Relaxed structures: Pm-3m ThRh3(110) on Pnma LaYO3(100)

2 cells of ThRh3(110) on 1 of LaYO3(100), with [1-10] along [001]; the film is strained by +3.6% and +1.3% in the plane and −1.8% along its normal. The learned potential PET-MAD placed the film on the substrate, for up to three pairs of terminations. DFT then relaxed up to 6 Å on each side of the interface, with the rest of the substrate held and the rest of the film rigid, and the same atoms of each slab alone.

The interface (12 La, 36 O, 24 Rh, 8 Th and 12 Y atoms), relaxed in r2SCAN+rVV10:
92
Lattice="5.8676 0 0 0 8.4871 0 0 0 43.2" pbc="T T F"
O 5.118 0.135 7.299
O 5.119 4.106 7.302
O 2.282 2.12 7.767
La 5.817 6.365 7.95
Y 3.102 0.098 8.16
Y 3.101 4.144 8.162
La 0.062 2.122 8.254
O 3.574 6.364 8.371
O 1.266 4.877 9.324
O 1.265 7.856 9.32
O 4.008 0.545 10.033
O 4.009 3.692 10.032
O 0.772 2.121 10.711
La 2.799 6.365 10.796
Y 0.029 0.01 11.115
Y 0.031 4.232 11.115
O 5.147 6.366 11.416
La 3.021 2.121 11.476
O 1.808 4.83 12.319
O 1.808 7.901 12.319
O 4.741 0.587 13
O 4.741 3.657 13
O 2.17 2.122 13.814
La 0.093 6.365 13.876
Y 2.934 0 14.178
Y 2.934 4.244 14.178
La 5.774 2.122 14.48
O 3.697 6.365 14.542
O 1.126 4.83 15.356
O 1.126 7.901 15.356
O 4.06 0.587 16.037
O 4.06 3.657 16.037
O 0.764 2.122 16.852
La 2.841 6.365 16.913
Y 0 0 17.215
Y 0 4.244 17.215
La 3.027 2.122 17.517
O 5.104 6.365 17.579
O 1.808 4.83 18.393
O 1.808 7.901 18.393
O 4.741 0.587 19.074
O 4.741 3.657 19.074
O 2.201 2.122 19.984
La 0.08 6.365 20.012
Y 2.939 4.248 20.231
Y 2.939 8.482 20.231
La 5.743 2.122 20.597
O 3.672 6.365 20.587
O 1.148 4.819 21.49
O 1.148 7.911 21.49
O 4.182 0.55 22.03
O 4.182 3.692 22.03
La 2.827 6.365 22.912
O 0.605 2.121 22.976
La 2.935 2.121 23.302
Y 0.019 4.245 23.396
O 5.131 6.365 23.446
Y 0.018 8.485 23.396
O 2.109 4.444 24.213
O 2.109 8.286 24.213
Rh 4.832 2.121 25.519
Rh 4.778 6.365 25.504
Th 2.543 4.304 26.416
Th 2.542 8.425 26.416
Rh 5.467 4.289 26.64
Rh 5.466 8.441 26.64
Rh 1.098 2.121 27.834
Rh 1.12 6.364 27.942
Rh 3.983 2.12 27.972
Rh 3.985 6.364 28.036
Rh 2.661 0.01 29.336
Rh 2.661 4.231 29.336
Th 5.602 0.021 29.403
Th 5.602 4.22 29.403
Rh 1.226 2.123 30.792
Rh 4.156 2.118 30.791
Rh 1.226 6.367 30.792
Rh 4.156 6.362 30.791
Th 2.699 4.242 32.136
Th 2.699 8.486 32.136
Rh 5.608 4.239 32.228
Rh 5.608 8.482 32.228
Rh 1.101 2.121 33.552
Rh 1.101 6.365 33.552
Rh 4.136 2.116 33.725
Rh 4.136 6.359 33.725
Rh 2.651 4.232 34.908
Rh 2.651 8.476 34.908
Th 5.59 0 35.062
Th 5.59 4.244 35.062
Rh 1.957 2.109 35.977
Rh 1.957 6.353 35.977

The strained slab of Pm-3m ThRh3(110) alone (24 Rh and 8 Th atoms), relaxed in r2SCAN+rVV10:
32
Lattice="5.8676 0 0 0 8.4871 0 0 0 24" pbc="T T F"
Rh 3.937 6.359 6.706
Th 2.25 4.463 7.639
Th 2.25 8.263 7.642
Rh 4.216 2.119 7.755
Rh 5.344 4.446 7.844
Rh 5.342 8.277 7.843
Rh 0.684 2.117 8.649
Rh 0.946 6.363 9.256
Rh 3.868 6.362 9.329
Rh 2.912 2.119 9.72
Th 5.352 0.061 10.617
Th 5.351 4.177 10.617
Rh 2.42 4.418 10.679
Rh 2.422 8.307 10.679
Rh 0.973 2.121 12.108
Rh 3.903 2.116 12.107
Rh 0.973 6.364 12.108
Rh 3.903 6.359 12.107
Th 2.446 4.24 13.453
Rh 5.355 4.237 13.544
Th 2.446 8.483 13.453
Rh 5.355 8.48 13.544
Rh 0.848 2.119 14.869
Rh 0.848 6.363 14.869
Rh 3.883 2.113 15.042
Rh 3.883 6.357 15.042
Rh 2.398 4.23 16.225
Rh 2.398 8.474 16.225
Th 5.337 4.242 16.378
Th 5.337 8.485 16.378
Rh 1.704 2.107 17.294
Rh 1.704 6.35 17.294

The interface (12 La, 36 O, 24 Rh, 8 Th and 12 Y atoms), relaxed in r2SCAN+rVV10:
92
Lattice="5.8676 0 0 0 8.4871 0 0 0 40.96" pbc="T T F"
O 5.118 0.135 6.587
O 5.119 4.106 6.589
O 2.282 2.12 7.054
La 5.817 6.365 7.238
Y 3.102 0.098 7.448
Y 3.101 4.144 7.449
La 0.062 2.122 7.541
O 3.574 6.364 7.659
O 1.266 4.877 8.611
O 1.265 7.856 8.608
O 4.008 0.545 9.32
O 4.009 3.692 9.32
O 0.772 2.121 9.998
La 2.799 6.365 10.084
Y 0.029 0.01 10.402
Y 0.031 4.232 10.403
O 5.147 6.366 10.703
La 3.021 2.121 10.763
O 1.808 4.83 11.606
O 1.808 7.901 11.606
O 4.741 0.587 12.287
O 4.741 3.657 12.287
O 2.17 2.122 13.102
La 0.093 6.365 13.164
Y 2.934 0 13.466
Y 2.934 4.244 13.466
La 5.774 2.122 13.768
O 3.697 6.365 13.829
O 1.126 4.83 14.644
O 1.126 7.901 14.644
O 4.06 0.587 15.325
O 4.06 3.657 15.325
O 0.764 2.122 16.139
La 2.841 6.365 16.201
Y 0 0 16.503
Y 0 4.244 16.503
La 3.027 2.122 16.805
O 5.104 6.365 16.867
O 1.808 4.83 17.681
O 1.808 7.901 17.681
O 4.741 0.587 18.362
O 4.741 3.657 18.362
O 2.203 2.122 19.3
La 0.077 6.365 19.314
Y 2.939 4.251 19.506
Y 2.938 8.479 19.506
O 3.667 6.365 19.802
La 5.744 2.122 19.902
O 1.15 4.799 20.789
O 1.15 7.931 20.789
O 4.196 0.527 21.312
O 4.197 3.715 21.311
La 2.835 6.365 22.145
O 0.604 2.121 22.308
La 2.941 2.122 22.512
Y 0.009 4.278 22.729
O 5.08 6.364 22.683
Y 0.008 8.451 22.729
O 2.084 4.567 23.568
O 2.082 8.161 23.57
Rh 4.422 2.118 24.795
Rh 1.294 6.362 24.792
Rh 4.596 6.362 24.823
Rh 1.146 2.116 24.884
Th 2.885 4.27 25.834
Th 2.885 8.452 25.836
Rh 5.834 4.254 26.007
Rh 5.833 8.467 26.009
Rh 4.317 6.36 27.44
Rh 1.52 2.116 27.465
Rh 4.345 2.116 27.457
Rh 1.529 6.359 27.47
Rh 2.897 0 28.834
Rh 2.897 4.232 28.834
Th 5.828 4.24 28.823
Th 5.829 8.481 28.823
Rh 1.435 2.116 30.232
Rh 4.372 2.117 30.232
Rh 1.435 6.36 30.232
Rh 4.372 6.36 30.232
Th 2.905 4.237 31.664
Rh 5.839 4.235 31.661
Th 2.905 8.48 31.664
Rh 5.839 8.479 31.661
Rh 1.404 2.115 33.152
Rh 4.411 2.116 33.153
Rh 1.404 6.359 33.152
Rh 4.411 6.36 33.153
Rh 2.905 4.235 34.326
Rh 2.905 8.479 34.326
Th 5.839 4.243 34.388
Th 5.839 8.486 34.388

The strained slab of Pm-3m ThRh3(110) alone (24 Rh and 8 Th atoms), relaxed in r2SCAN+rVV10:
32
Lattice="5.8676 0 0 0 8.4871 0 0 0 23.04" pbc="T T F"
Rh 1.318 2.11 6.758
Rh 4.493 2.11 6.755
Rh 1.326 6.354 6.754
Rh 4.501 6.354 6.758
Th 2.909 4.234 7.704
Th 2.909 8.478 7.704
Rh 5.842 4.232 7.823
Rh 5.842 8.476 7.823
Rh 1.529 2.115 9.337
Rh 4.29 2.115 9.335
Rh 1.528 6.359 9.336
Rh 4.288 6.359 9.337
Rh 2.909 4.237 10.687
Th 5.843 4.237 10.673
Rh 2.909 8.481 10.687
Th 5.843 8.481 10.673
Rh 1.441 2.115 12.099
Rh 4.378 2.116 12.099
Rh 1.441 6.359 12.099
Rh 4.378 6.359 12.099
Th 2.91 4.236 13.531
Rh 5.845 4.234 13.529
Th 2.91 8.479 13.531
Rh 5.845 8.478 13.529
Rh 1.409 2.114 15.02
Rh 4.416 2.115 15.02
Rh 1.409 6.358 15.02
Rh 4.416 6.359 15.02
Rh 2.911 4.234 16.194
Rh 2.911 8.477 16.194
Th 5.844 4.242 16.255
Th 5.844 8.485 16.255

The interface (12 La, 36 O, 24 Rh, 8 Th and 12 Y atoms), relaxed in r2SCAN+rVV10:
92
Lattice="5.8676 0 0 0 8.4871 0 0 0 43.2" pbc="T T F"
O 5.118 0.135 7.34
O 5.119 4.106 7.342
O 2.282 2.12 7.807
La 5.817 6.365 7.991
Y 3.102 0.098 8.201
Y 3.101 4.144 8.202
La 0.062 2.122 8.294
O 3.574 6.364 8.412
O 1.266 4.877 9.364
O 1.265 7.856 9.361
O 4.008 0.545 10.073
O 4.009 3.692 10.072
O 0.772 2.121 10.751
La 2.799 6.365 10.837
Y 0.029 0.01 11.155
Y 0.031 4.232 11.156
La 3.021 2.121 11.516
O 5.147 6.366 11.456
O 1.808 4.83 12.359
O 1.808 7.901 12.359
O 4.741 0.587 13.04
O 4.741 3.657 13.04
O 2.17 2.122 13.855
La 0.093 6.365 13.916
Y 2.934 0 14.218
Y 2.934 4.244 14.218
La 5.774 2.122 14.521
O 3.697 6.365 14.582
O 1.126 4.83 15.397
O 1.126 7.901 15.397
O 4.06 0.587 16.078
O 4.06 3.657 16.078
O 0.764 2.122 16.892
La 2.841 6.365 16.954
Y 0 0 17.256
Y 0 4.244 17.256
La 3.027 2.122 17.558
O 5.104 6.365 17.619
O 1.808 4.83 18.434
O 1.808 7.901 18.434
O 4.741 0.587 19.115
O 4.741 3.657 19.115
O 2.195 2.12 20.003
La 0.063 6.363 20.075
Y 2.93 0.003 20.255
Y 2.929 4.236 20.255
La 5.752 2.121 20.63
O 3.629 6.363 20.589
O 1.135 4.776 21.487
O 1.135 7.948 21.486
O 4.138 0.583 22.11
O 4.136 3.656 22.111
La 2.903 6.359 22.915
O 0.653 2.118 22.973
O 5.155 6.362 23.223
La 2.896 2.116 23.384
Y 0.013 4.305 23.385
Y 0.014 8.418 23.382
O 2.111 4.465 24.205
O 2.112 8.255 24.202
Rh 5.12 4.183 26.429
Rh 5.12 8.481 26.43
Th 2.176 4.294 26.456
Th 2.177 8.385 26.456
Rh 3.641 2.091 27.635
Rh 0.722 2.091 27.703
Rh 0.674 6.334 27.741
Rh 3.684 6.334 27.73
Rh 2.171 4.199 29.227
Th 5.104 4.182 29.176
Rh 2.171 8.465 29.227
Th 5.105 8.485 29.176
Rh 0.723 2.089 30.584
Rh 3.618 2.088 30.578
Rh 0.722 6.332 30.578
Rh 3.623 6.331 30.578
Th 2.175 4.211 32.023
Rh 5.107 4.21 32.021
Th 2.175 8.455 32.023
Rh 5.107 8.453 32.021
Rh 0.614 2.094 33.353
Rh 3.73 2.093 33.355
Rh 0.614 6.337 33.353
Rh 3.73 6.336 33.355
Rh 2.169 4.202 34.802
Rh 2.169 8.446 34.802
Th 5.105 4.208 35.116
Th 5.105 8.452 35.116
Rh 0.83 2.078 35.932
Rh 3.512 2.08 35.934
Rh 0.83 6.322 35.932
Rh 3.512 6.324 35.934

The strained slab of Pm-3m ThRh3(110) alone (24 Rh and 8 Th atoms), relaxed in r2SCAN+rVV10:
32
Lattice="5.8676 0 0 0 8.4871 0 0 0 23.04" pbc="T T F"
Th 2.141 4.201 6.778
Rh 5.071 4.197 6.821
Th 2.138 8.444 6.778
Rh 5.072 8.44 6.821
Rh 0.695 2.076 8.007
Rh 3.581 2.076 8.008
Rh 0.695 6.319 8.007
Rh 3.581 6.319 8.008
Rh 2.139 4.197 9.488
Th 5.073 4.197 9.509
Rh 2.14 8.441 9.488
Th 5.073 8.441 9.509
Rh 0.704 2.075 10.9
Rh 3.576 2.075 10.9
Rh 0.704 6.319 10.9
Rh 3.576 6.319 10.9
Th 2.142 4.198 12.338
Rh 5.073 4.197 12.335
Th 2.142 8.442 12.338
Rh 5.073 8.44 12.335
Rh 0.581 2.081 13.667
Rh 3.696 2.08 13.67
Rh 0.581 6.324 13.667
Rh 3.696 6.324 13.67
Rh 2.135 4.189 15.116
Rh 2.135 8.433 15.116
Th 5.071 4.196 15.431
Th 5.071 8.439 15.431
Rh 0.796 2.066 16.247
Rh 3.479 2.067 16.248
Rh 0.796 6.309 16.247
Rh 3.479 6.311 16.248
